Relaxed structures: SnS2 on PtTeS

In the stack, the two sheets are strained by up to about 3% to share a cell.

The stack (Pt7S21Sn7Te7), relaxed in r2SCAN+rVV10:
42
Lattice="9.8059 0 0 -4.903 8.4922 0 0 0 22.8954" pbc="T T F"
Te 2.101 0.404 6.97
Te 8.404 1.619 6.97
Te 4.903 2.83 6.972
Te 1.4 4.043 6.967
Te -2.102 5.258 6.968
Te 4.202 6.469 6.97
Te 0.703 7.684 6.969
Pt -0.001 0.001 8.448
Pt -0.701 3.64 8.449
Pt 5.603 4.851 8.45
Pt 2.101 6.066 8.449
Pt -1.4 7.279 8.449
Pt 6.304 1.214 8.452
Pt 2.802 2.426 8.45
S 4.199 0.813 9.682
S 0.693 2.026 9.675
S 7.008 3.234 9.684
S 3.505 4.447 9.681
S 0.002 5.662 9.686
S -3.497 6.876 9.665
S 2.798 8.079 9.675
S 8.017 0.584 12.98
S 1.721 1.783 12.98
S 5.211 3.001 12.972
S -1.091 4.212 12.973
S 2.408 5.432 12.975
S 5.907 6.636 12.989
S -0.39 7.849 12.975
Sn 0.309 0.17 14.43
Sn 3.812 1.384 14.425
Sn 7.315 2.597 14.426
Sn 1.009 3.811 14.427
Sn 4.512 5.022 14.427
Sn -1.789 6.236 14.428
Sn 1.71 7.447 14.427
S 5.913 0.978 15.879
S -0.387 2.193 15.88
S 3.111 3.407 15.879
S 6.615 4.618 15.879
S 0.309 5.83 15.881
S 3.81 7.046 15.882
S -2.492 8.257 15.882
